Relaxed crystal structures

Rh3In2Se2 (R-3m), relaxed in r2SCAN:
{"group": "R-3m", "cell": {"a": 5.677, "c": 14.121}, "sites": [["Rh", "9d", 0.5, 0, 0.5], ["In", "3a", 0, 0, 0], ["In", "3b", 0, 0, 0.5], ["Se", "6c", 0, 0, 0.2902]]}

InTa3Se6 (P-62m), relaxed in r2SCAN:
{"group": "P-62m", "cell": {"a": 6.025, "c": 8.259}, "sites": [["In", "1a", 0, 0, 0], ["Ta", "1b", 0, 0, 0.5], ["Ta", "2d", "1/3", "2/3", 0.5], ["Se", "6i", 0.3339, 0, 0.3002]]}

Ti6InSe (Pm-3), relaxed in r2SCAN:
{"group": "Pm-3", "cell": {"a": 5.155}, "sites": [["In", "1a", 0, 0, 0], ["Se", "1b", 0.5, 0.5, 0.5], ["Ti", "6f", 0.2495, 0, 0.5]]}
